Relaxed structures from a DFT study of interstitial O near the interface of amorphous HfO2 on amorphous InGaZnO4

They can include metastable forms and reference structures, such as a clean host or a free molecule. Learned potentials proposed many of the starting structures, and made any amorphous part.

A periodic cell (Ga40Hf80In40O321Zn40, charge +1, net moment 1 μB), relaxed in HSE06:
521
Lattice="11 11 0 -11 11 0 0 0 26.3517" pbc="T T T"
O -4.979 8.407 0.125
O 6.032 8.404 0.119
O -3.149 12.042 0.074
O 7.857 12.035 0.067
In -9.296 9.317 0.23
In 1.71 9.307 0.243
O 4.36 5.714 0.433
O 4.333 16.726 0.436
O -5.834 11.085 0.47
O 5.157 11.088 0.474
Ga 0.868 4.329 0.728
O -7.592 8.279 0.671
O 3.419 8.269 0.669
Ga 0.87 15.326 0.72
In -1.495 2.152 0.877
O -0.623 5.591 0.876
In -1.495 13.156 0.878
O -0.616 16.596 0.871
Zn -5.778 13.017 1.012
Zn 5.212 13.019 1.011
O 0.198 7.959 1.131
O 0.19 18.965 1.12
O -3.355 9.768 1.535
O 7.653 9.769 1.524
Zn -4.03 7.505 1.602
Zn 6.966 7.492 1.598
O -3.822 5.431 1.693
O -3.822 16.421 1.694
In -6.174 9.563 1.81
In 4.825 9.558 1.806
In -1.304 9.542 1.866
O -10.26 10.292 1.851
O 0.736 10.29 1.854
In -9.119 12.036 1.907
In 1.873 12.034 1.896
In -1.301 20.538 1.855
O 0.794 2.857 2.011
O 1.839 5.376 1.985
O 0.787 13.852 2.002
O 1.834 16.37 1.982
Zn -3.735 11.59 2.067
Zn 7.258 11.587 2.054
Ga -2.003 5.513 2.223
In 3.631 6.598 2.194
O -7.356 13.144 2.208
O 3.636 13.142 2.205
Ga -2.003 16.505 2.212
In 3.62 17.607 2.203
O -2.217 7.446 2.309
O -2.222 18.44 2.307
O -4.394 13.419 2.376
O 6.602 13.42 2.372
Ga 0.654 6.773 2.479
Ga 0.641 17.766 2.462
O -1.764 3.673 2.629
O 9.243 11.896 2.65
O -1.762 14.665 2.622
O -1.751 11.885 2.655
O -5.662 7.748 2.781
O 5.34 7.746 2.781
O -7.797 10.44 2.828
O 3.197 10.438 2.817
Zn 2.931 3.769 2.903
Zn 2.926 14.769 2.894
Zn -4.818 15.211 2.909
Zn 6.177 15.218 2.887
O 1.985 7.829 3.135
O 1.972 18.822 3.122
O -5.149 10.844 3.391
O 5.849 10.842 3.385
O 4.492 4.884 3.465
O 4.49 15.88 3.459
O -0.538 5.931 3.636
Ga -9.37 9.614 3.56
Ga 1.628 9.62 3.57
O -0.545 16.924 3.627
Zn -6.762 11.933 3.71
Zn 4.225 11.922 3.701
In 0.101 3.856 3.787
Zn -2.847 13.454 3.829
Zn 8.146 13.458 3.816
In 0.101 14.852 3.784
O -0.701 9.298 3.928
O -0.718 20.304 3.917
O -9.772 11.607 4.086
O 1.224 11.608 4.094
O -3.339 5.995 4.53
In -1.886 7.601 4.514
O -3.349 16.993 4.543
In -1.899 18.604 4.5
O 1.985 4.011 4.601
In -0.801 11.377 4.586
In 10.199 11.385 4.572
O 1.986 15.01 4.595
In -5.21 7.189 4.735
In 5.784 7.173 4.736
Ga -4.148 10.377 4.829
Ga 6.85 10.376 4.822
O 3.679 17.835 4.946
O 3.677 6.823 4.958
O -3.714 8.647 4.974
O 7.271 8.643 4.985
O -4.209 14.266 5.041
O 6.8 14.267 5.049
O -0.782 2.648 5.191
O -2.807 11.657 5.236
O 8.185 11.664 5.222
O -0.79 13.646 5.188
O -8.957 9.421 5.423
O 2.057 9.441 5.433
O -7.243 12.712 5.404
O 3.754 12.691 5.401
In 3.636 4.821 5.542
In 3.642 15.835 5.522
Ga -3.733 4.822 5.886
Ga -3.739 15.811 5.897
Zn 5.459 13.15 6.035
Ga -7.991 8.026 6.121
Ga 2.981 8.014 6.113
In -8.972 11.623 6.068
In 2.017 11.633 6.082
Zn -5.538 13.144 6.067
O -5.357 5.616 6.3
O -5.005 11.096 6.307
O 5.991 11.094 6.303
O -5.367 16.599 6.309
O -1.073 18.514 6.435
O -1.079 7.51 6.46
O -0.029 10.769 6.503
O -0.028 21.771 6.476
O -6.234 8.487 6.679
O 4.732 8.478 6.702
Zn 0.392 19.815 6.72
Zn 0.374 8.816 6.75
Ga -0.345 3.067 6.929
Ga -0.355 14.055 6.928
Ga -3.237 11.952 7.083
Ga 7.771 11.982 7.063
O 0.073 4.775 7.444
O -2.662 4.903 7.389
O 1.814 7.444 7.393
Ga -6.105 10.151 7.444
Ga 4.866 10.156 7.406
O 0.085 15.768 7.421
O -2.643 15.871 7.381
O 1.836 18.437 7.391
O 3.298 15.479 7.544
Ga -1.233 17.092 7.539
O 1.017 1.935 7.591
O 3.305 4.519 7.574
Ga -1.238 6.106 7.586
O 1.015 12.941 7.598
Zn -5.396 7.006 7.69
Zn 5.531 6.974 7.698
O -7.849 10.706 7.665
O 3.149 10.75 7.709
O -4.488 13.223 7.718
O 6.486 13.228 7.708
O -1.792 2.183 7.754
O -1.779 13.167 7.776
Zn 1.767 16.608 8.027
Zn 1.751 5.62 8.081
O -2.511 10.593 8.087
O 8.505 10.615 8.054
In 10.437 11.417 8.421
In -0.594 11.41 8.454
O 7.2 7.264 8.614
O -3.786 7.313 8.686
O 0.581 9.557 8.843
O 0.613 20.561 8.804
In -3.17 3.467 8.916
O 5.818 10.372 8.949
In -3.17 14.44 8.932
O -5.211 10.404 8.992
Zn 2.11 2.281 9.106
Zn 2.039 13.36 9.135
Ga 4.27 4.526 9.223
In 7.696 9.135 9.17
Ga -8.603 10.006 9.228
Ga 2.347 10.037 9.244
Ga 4.261 15.569 9.185
O 4.513 17.47 9.182
O 4.52 6.457 9.271
O -0.783 6.686 9.338
In -3.431 9.218 9.292
O -0.809 17.7 9.277
Zn -5.428 12.357 9.443
Zn 5.541 12.472 9.392
O -6.999 13.677 9.514
O 3.945 13.742 9.592
O 3.621 8.922 9.95
O -4.861 15.508 9.925
O 6.119 15.505 9.916
O -7.341 8.922 9.986
Ga -0.083 19.319 10.002
O 2.397 5.437 10.095
Ga -0.124 8.335 10.057
O 2.468 16.387 10.115
O -8.781 11.498 10.229
O 2.131 11.522 10.259
O -3.796 12.969 10.349
O 7.2 12.97 10.306
O -0.883 0.957 10.386
O -0.908 11.919 10.432
In -4.666 6.606 10.517
In 6.344 6.603 10.485
Ga 3.14 7.159 10.505
Ga 3.179 18.152 10.473
O -2.017 3.978 10.621
O -1.671 20.061 10.584
O -1.719 9.053 10.651
Ga 5.09 9.858 10.69
O -2.025 14.973 10.662
Ga -1.443 16.715 10.732
Ga -1.4 5.703 10.797
O 1.41 2.763 10.899
O 1.334 13.837 10.903
O 1.384 7.923 11.044
O 6.567 8.771 10.979
O 1.416 18.912 10.983
O -4.521 8.77 11.093
Ga -6.095 9.807 11.147
O 5.029 11.624 11.146
O -5.914 11.618 11.272
In -2.651 11.672 11.443
In 8.371 11.669 11.37
Zn 0.71 0.738 11.487
In -7.531 12.831 11.52
In 3.4 12.784 11.518
Ga 1.733 4.423 11.58
O -2.849 6.449 11.614
Zn 0.65 11.68 11.558
Ga 1.636 15.507 11.565
O -2.86 17.491 11.572
Zn -4.061 14.38 11.732
Zn 6.883 14.358 11.706
O -6.476 6.66 11.785
O -0.03 16.398 11.811
O 0.004 5.202 11.875
O 4.558 6.821 11.896
O 3.548 3.924 12.046
In -1.059 3.246 12.466
In -0.996 14.282 12.54
O 3.321 14.767 12.467
In -2.442 19.52 12.524
O 0.525 21.093 12.533
In -2.416 8.499 12.602
O 4.51 9.457 12.575
O 0.42 10.04 12.635
Ga 4.469 5.235 12.826
O -6.803 9.348 12.801
O 3.246 9.648 12.778
Ga 4.419 16.186 12.828
Ga 1.041 8.359 12.933
O -2.827 13.203 12.938
O 8.114 13.185 12.881
Ga 1.127 19.421 12.854
O 8.059 10.537 13.023
O -2.927 10.542 13.11
O -4.829 15.519 13.099
O 6.122 15.484 13.072
O 0.06 1.696 13.22
O -0.613 7.514 13.294
O 0.202 12.74 13.254
O -0.605 18.7 13.306
O -8.084 12.071 13.375
O 1.977 17.842 13.425
O 1.346 4.067 13.526
O 1.995 6.817 13.483
Zn 5.481 8.017 13.543
Zn -5.467 8.257 13.533
O 2.92 12.116 13.452
O 1.065 15.215 13.472
Zn -3.332 5.771 13.632
Zn -3.325 16.794 13.637
O -3.769 7.628 13.839
O 7.254 7.642 13.817
O -1.605 4.653 13.929
O -1.645 15.744 13.924
Hf 0.207 5.761 14.09
Zn 10.744 10.838 14.06
Zn -0.233 10.952 14.133
Hf 0.117 16.941 14.074
Zn -7.654 10.336 14.231
Hf 1.985 13.661 14.249
Hf 1.744 2.315 14.389
O 4.21 5.585 14.627
O 4.205 16.6 14.622
Zn 2.768 10.534 14.664
Hf -3.238 11.991 14.736
Hf 7.731 11.983 14.667
O 1.86 19.946 14.82
O 1.693 8.811 14.973
O -5.001 13.31 15.147
O 6.021 13.314 15.105
O 4.614 8.252 15.233
Hf 2.902 7.148 15.344
O -6.298 8.201 15.331
Hf 2.943 18.201 15.254
O 9.351 11.027 15.365
O -1.621 11.077 15.45
Hf -5.51 15.225 15.419
Hf 5.468 15.222 15.416
O -3.807 5.19 15.565
O -10.023 11.338 15.628
O -3.84 16.245 15.623
O -2.195 2.438 15.721
O 0.989 11.152 15.738
O -2.083 13.488 15.718
O 3.468 13.985 15.738
O 1.575 16.708 15.735
O 1.607 5.612 15.817
O -0.841 6.043 15.848
O -4.518 10.878 15.849
O 6.47 10.895 15.836
O -7.698 13.831 15.762
O 0.589 2.794 15.928
O 0.845 13.678 15.852
O -0.882 17.125 15.879
Hf -2.011 4.42 16.149
O -7.098 10.674 16.085
O 3.933 10.688 16.182
Hf -2 15.461 16.151
Hf -6.216 12.341 16.542
Hf 4.876 12.346 16.536
Hf -0.662 1.324 16.675
Hf 5.667 9.181 16.732
Hf -0.551 12.365 16.72
Hf -5.299 9.185 16.773
Hf 1.172 20.646 16.792
Hf 1.034 9.527 16.944
O -3.648 8.087 17.021
O 7.354 8.139 16.965
O 2.29 18.809 17.144
O 2.238 7.745 17.239
O -0.297 19.221 17.186
O -0.418 8.118 17.28
Hf 1.9 3.371 17.437
Hf 0.485 6.291 17.44
Hf 1.963 14.36 17.426
O -5.658 15.318 17.365
O 5.401 15.335 17.381
Hf 0.54 17.363 17.394
O -0.216 15.191 17.456
O -0.224 4.261 17.566
O 4.93 7.45 17.833
O 10.471 10.606 17.841
O -2.796 4.72 17.945
O -6.05 7.456 17.924
O -0.559 10.589 17.898
O -2.801 15.694 17.943
O -5.056 12.513 18.132
O 5.991 12.511 18.135
Hf -4.396 17.181 18.128
Hf -2.07 19.761 18.14
Hf -4.402 6.182 18.174
Hf -2.127 8.733 18.236
O -7.483 13.272 18.242
O 3.548 13.262 18.219
O -1.659 1.981 18.33
O -8.71 10.234 18.285
O 2.27 10.191 18.324
O -1.639 12.962 18.335
O 1.083 12.877 18.401
O 1.062 1.898 18.453
O 2.035 16.143 18.487
O 2.022 5.129 18.551
O -5.909 9.939 18.619
O 5.123 9.906 18.615
O -3.092 10.422 18.698
O 7.954 10.422 18.66
Hf -7.511 8.503 19.038
Hf 3.479 8.492 19.046
Hf 5.248 14.248 19.221
Hf -5.773 14.251 19.209
Hf -1.209 14.811 19.25
O -0.457 17.022 19.245
O -2.965 18.195 19.179
Hf -1.229 3.81 19.293
O -0.472 6.051 19.331
O -2.998 7.185 19.271
Hf 9.596 11.445 19.649
Hf -8.449 11.823 19.638
Hf 2.58 11.801 19.634
O -5.272 5.351 19.736
Hf -1.433 11.442 19.677
O -5.264 16.366 19.693
O 1.615 18.759 19.7
O 1.607 7.784 19.77
Hf -4.729 11.243 19.841
Hf 6.292 11.21 19.826
O -1.101 8.841 20.049
O -1.075 19.813 19.984
O -4.177 13.582 20.246
O 6.834 13.585 20.261
Hf 1.326 5.764 20.395
O -6.465 12.292 20.388
O 4.556 12.28 20.37
Hf 1.332 16.753 20.351
O -2.425 4.792 20.526
O -2.399 15.796 20.495
O -8.065 9.944 20.615
O 2.975 9.954 20.623
O -10.538 11.156 20.562
O 0.448 11.172 20.58
O 0.442 14.966 20.612
O 0.406 3.992 20.68
O -6.799 7.619 20.703
O 4.215 7.611 20.69
O -1.337 2.22 20.777
O -1.35 13.246 20.779
O -6.883 14.839 20.797
O 4.115 14.824 20.797
Hf -1.789 17.707 20.847
Hf -1.792 6.689 20.923
O -2.942 11.206 21.03
O 8.08 11.178 20.995
Hf 0.723 20.117 21.043
Hf 0.704 9.13 21.088
O -8.761 12.974 21.335
O 2.248 12.953 21.319
O -5.043 9.896 21.5
O 5.973 9.89 21.493
Hf 4.624 5.726 21.606
Hf 4.619 16.726 21.611
O 0.11 17.947 21.718
Hf -3.453 3.598 21.825
O 0.108 6.97 21.781
Hf 0.363 13.213 21.848
Hf -3.424 14.59 21.801
Hf 0.359 2.223 21.865
O -3.104 7.805 21.931
O -3.091 18.793 21.894
O 2.502 5.917 21.994
O 2.494 16.895 21.965
O -4.55 5.223 22.304
Hf -6.872 9.214 22.266
Hf 4.142 9.215 22.268
Hf -6.899 13.332 22.319
Hf 4.099 13.324 22.319
O -4.54 16.214 22.27
Hf -3.138 9.763 22.446
Hf 7.882 9.751 22.427
O 2.033 8.677 22.606
O -0.941 9.54 22.595
O 2.022 19.656 22.584
O -0.929 20.531 22.564
O -6.998 11.222 22.843
O 4.019 11.219 22.843
O -2.131 16.504 22.849
O -2.13 5.528 22.871
O 6.126 13.447 22.917
O -4.863 13.453 22.905
O -5.955 7.384 23.117
O 5.053 7.377 23.108
O 4.109 4.282 23.215
O 4.101 15.277 23.215
O -2.315 2.851 23.329
O -2.307 13.841 23.324
O 0.588 0.801 23.445
O 0.579 11.801 23.444
Hf 1.499 17.926 23.43
O 0.372 3.376 23.52
Hf 1.503 6.949 23.46
O 0.38 14.376 23.498
Hf -3.792 6.704 23.588
Hf -3.777 17.687 23.562
O 8.493 11.057 24.038
O 7.231 8.724 24.132
O -2.514 11.066 24.058
O -3.785 8.738 24.153
O -7.77 13.107 24.291
O 3.225 13.095 24.285
Hf -1.332 4.394 24.383
Hf -0.619 10.407 24.399
Hf 10.389 10.401 24.376
Hf -1.337 15.393 24.37
O -7.09 9.264 24.508
O 3.931 9.259 24.507
O 0.059 6.011 24.593
O -4.904 11.292 24.571
O 6.102 11.286 24.577
Hf -3.739 12.99 24.599
Hf 7.257 12.988 24.608
O 0.059 17.009 24.57
O 2.93 6.335 24.709
O 2.923 17.337 24.69
O -5.149 5.827 24.907
O 0.595 8.616 24.907
Hf -6.901 11.235 24.866
Hf 4.102 11.23 24.87
O -5.13 16.825 24.893
O 0.597 19.616 24.892
Hf 1.179 2.051 24.995
Hf 1.178 13.056 24.983
Hf 3.972 4.35 25.176
Hf 3.978 15.357 25.177
O -2.511 17.326 25.24
O -2.526 6.332 25.264
Hf -6.458 7.423 25.327
Hf 4.563 7.414 25.316
O -2.779 3.583 25.663
O -5.465 14.063 25.743
O 5.536 14.062 25.742
O -2.782 14.585 25.654
Hf -3.744 10.016 25.8
Hf 7.27 10.003 25.785
O -0.23 0.791 25.911
O -0.267 3.318 25.947
Hf -0.861 7.261 25.877
O -1.71 9.23 25.917
O -0.227 11.803 25.92
O -0.265 14.324 25.934
Hf -0.855 18.261 25.858
O -1.706 20.224 25.899
O 2.235 3.683 26.001
O 2.241 14.681 25.996
O -8.644 11.378 26.118
O 2.354 11.367 26.113
Zn -4.161 4.825 26.25
Zn -4.181 15.807 26.254
